Relaxed surfaces of Al3AsSSe2 (Cm)

Miller indices refer to the conventional cell with roughly a = 12.8 Å, b = 3.9 Å, c = 6.8 Å, beta = 98.7°. A slab's termination, or an adsorbate's site, needn't be the most stable one. Unless it was free, the lattice is the bulk crystal's, which may come from another functional.

A (001) slab (12 Al, 4 As, 4 S and 8 Se atoms), relaxed in r2SCAN+rVV10 with the first 10 atoms held:
28
Lattice="6.7004 0 0 2.2281 7.3995 0 0 0 27.2728" pbc="T T F"
As 1.365 1.607 11.542
As 2.479 5.306 11.542
Al 3.699 0.904 11.832
Al 4.813 4.604 11.832
Se 4.618 2.645 13.315
Se 5.732 6.344 13.315
Al 6.896 1.959 13.636
Al 8.01 5.659 13.636
Se 1.401 3.613 14.94
Se 2.515 7.313 14.94
Se 3.531 6.962 8.138
Se 2.436 3.442 8.198
Al 2.699 1.266 8.78
S 4.665 0.611 9.865
S 5.8 4.288 9.916
Al 1.204 3.701 10.203
Al 2.439 7.311 10.164
S 3.756 0.784 17.038
S 4.879 4.674 17.074
Al 6.047 0.38 17.168
Al 7.017 3.766 17.164
As 8.291 5.572 18.157
Al 6.009 6.262 18.24
As 6.979 1.95 18.654
Al 2.58 1.44 18.988
Al 3.662 4.757 19.116
Se 4.81 6.626 20.231
Se 3.676 2.889 20.461

A (010) slab (18 Al, 6 As, 6 S and 12 Se atoms), relaxed in r2SCAN+rVV10 with the first 14 atoms held:
42
Lattice="6.7562 0 0 1.9668 12.68 0 0 0 23.5796" pbc="T T F"
Al 6.754 0.007 10.824
S 6.648 2.197 10.824
Al 1.97 2.867 10.824
As 2.058 5.32 10.824
Al 4.314 6.206 10.824
Se 4.361 8.605 10.824
Se 6.482 11.676 10.824
Se 3.377 2.265 12.756
Se 5.499 5.336 12.756
Al 7.738 6.347 12.756
S 7.631 8.537 12.756
Al 2.953 9.207 12.756
As 3.041 11.66 12.756
Al 5.298 12.546 12.756
S 0.4 1.94 6.217
As 1.887 5.401 6.669
Se 6.43 11.954 6.804
Se 4.329 8.579 6.949
Al 6.54 0.141 7.285
Al 1.858 3.114 7.328
Al 3.94 6.373 7.389
Al 0.989 6.319 8.794
Al 2.98 9.158 8.81
Al 5.365 12.492 8.814
Se 3.39 2.256 8.941
Se 5.48 5.28 8.895
S 7.646 8.507 8.913
As 3.086 11.649 8.884
Se 4.374 8.596 14.639
S 6.662 2.167 14.667
As 2.103 5.309 14.695
Se 6.463 11.62 14.684
Al 1.996 2.818 14.77
Al 4.382 6.152 14.766
Al 1.973 12.659 14.785
Al 2.956 0.033 16.191
Al 7.523 6.481 16.295
Al 2.841 9.454 16.252
Se 3.346 2.239 16.63
Se 5.447 5.614 16.776
As 2.871 11.741 16.91
S 1.383 8.28 17.363

A (001) slab (6 Al, 2 As, 2 S and 4 Se atoms), relaxed in r2SCAN+rVV10 with the first 6 atoms held:
14
Lattice="3.8638 0 0 -1.9319 6.4158 0 0 0 25.656" pbc="T T F"
Se 0 3.66 10.394
Al 0 6.038 10.716
Se 0 0.3 12.02
S 1.932 3.226 13.636
Al 1.932 5.373 14.077
As 0 6.224 15.298
S 1.933 4.213 6.919
Al 1.932 6.206 7.736
As 1.932 0.876 8.559
Al 1.932 3.312 8.937
Al 1.932 2.239 15.624
Se 0 2.65 17.052
Al -0.001 5.063 17.495
Se 1.931 5.604 18.742

A (20-1) slab (9 Al, 3 As, 3 S and 6 Se atoms), relaxed in r2SCAN+rVV10 with the first 7 atoms held:
21
Lattice="3.8638 0 0 1.9319 8.5745 0 0 0 27.9301" pbc="T T F"
Se 1.932 3.95 11.956
Al 3.864 5.342 12.591
Se 3.864 0.766 13.315
Al 1.932 2.207 13.606
S 3.864 6.246 14.579
As 1.932 3.071 15.871
Al 3.864 4.555 15.975
Se 3.864 8.04 6.885
Al 3.864 0.401 7.935
Se 1.932 4.849 7.948
Al 3.864 6.003 8.606
S 3.864 1.691 9.614
As 3.864 7.065 10.816
Al 1.932 8.534 11.043
Se 1.932 8.445 16.931
Al 1.932 1.272 17.551
Se 3.864 5.296 18.295
Al 1.932 6.741 18.7
S 1.932 2.111 19.566
Al 1.932 0.145 20.521
As 1.932 7.377 21.027

A (101) slab (24 Al, 8 As, 8 S and 16 Se atoms), relaxed in r2SCAN+rVV10 with the first 22 atoms held:
56
Lattice="7.7277 0 0 0 15.3907 0 0 0 25.0953" pbc="T T F"
Se 0 5.829 11.247
Se 3.864 5.829 11.247
As 0 9.842 11.212
As 3.864 9.842 11.212
S 0 13.642 11.198
S 3.864 13.642 11.198
Se 0 2.097 11.255
Se 3.864 2.097 11.255
Al 0 11.912 12.53
Al 3.864 11.912 12.53
Al 0 15.386 12.526
Al 3.864 15.386 12.526
Al 0 7.833 12.569
Al 3.864 7.833 12.569
As 1.932 0.232 13.995
As 5.796 0.232 13.995
S 1.932 4.032 13.981
S 5.796 4.032 13.981
Se 1.932 7.878 14.038
Se 5.796 7.878 14.038
Se 1.932 11.61 14.031
Se 5.796 11.61 14.031
Al 0.002 4.048 8.125
As 2.267 4.008 8.307
As 5.466 4.005 8.3
Se 1.931 11.931 8.434
Se 5.791 11.929 8.433
Se 1.926 15.25 8.446
Se 5.797 15.25 8.441
S 1.934 7.92 8.456
S 5.799 7.917 8.456
Al 7.722 13.547 8.892
Al 3.862 13.553 8.886
Al 1.947 1.952 9.73
Al 5.779 1.952 9.728
Al 1.955 6.121 9.722
Al 5.772 6.116 9.72
Al 1.928 9.759 9.707
Al 5.798 9.756 9.707
Al 3.818 4.06 15.238
Al 1.712 2.208 15.379
Al 5.993 2.215 15.392
Al 1.983 13.603 15.449
Al 6.051 13.712 15.447
Al 5.815 5.856 15.492
Al 1.751 5.992 15.564
Se 3.856 2.018 16.586
As 3.789 5.799 16.819
Se 7.722 2.323 16.931
Al 6.469 8.486 16.933
Al 5.249 10.987 16.907
Se 4.129 13.2 16.85
Se 0.166 13.821 16.886
S 7.391 10.488 17.049
As 7.548 6.293 17.055
S 4.281 9.082 17.147
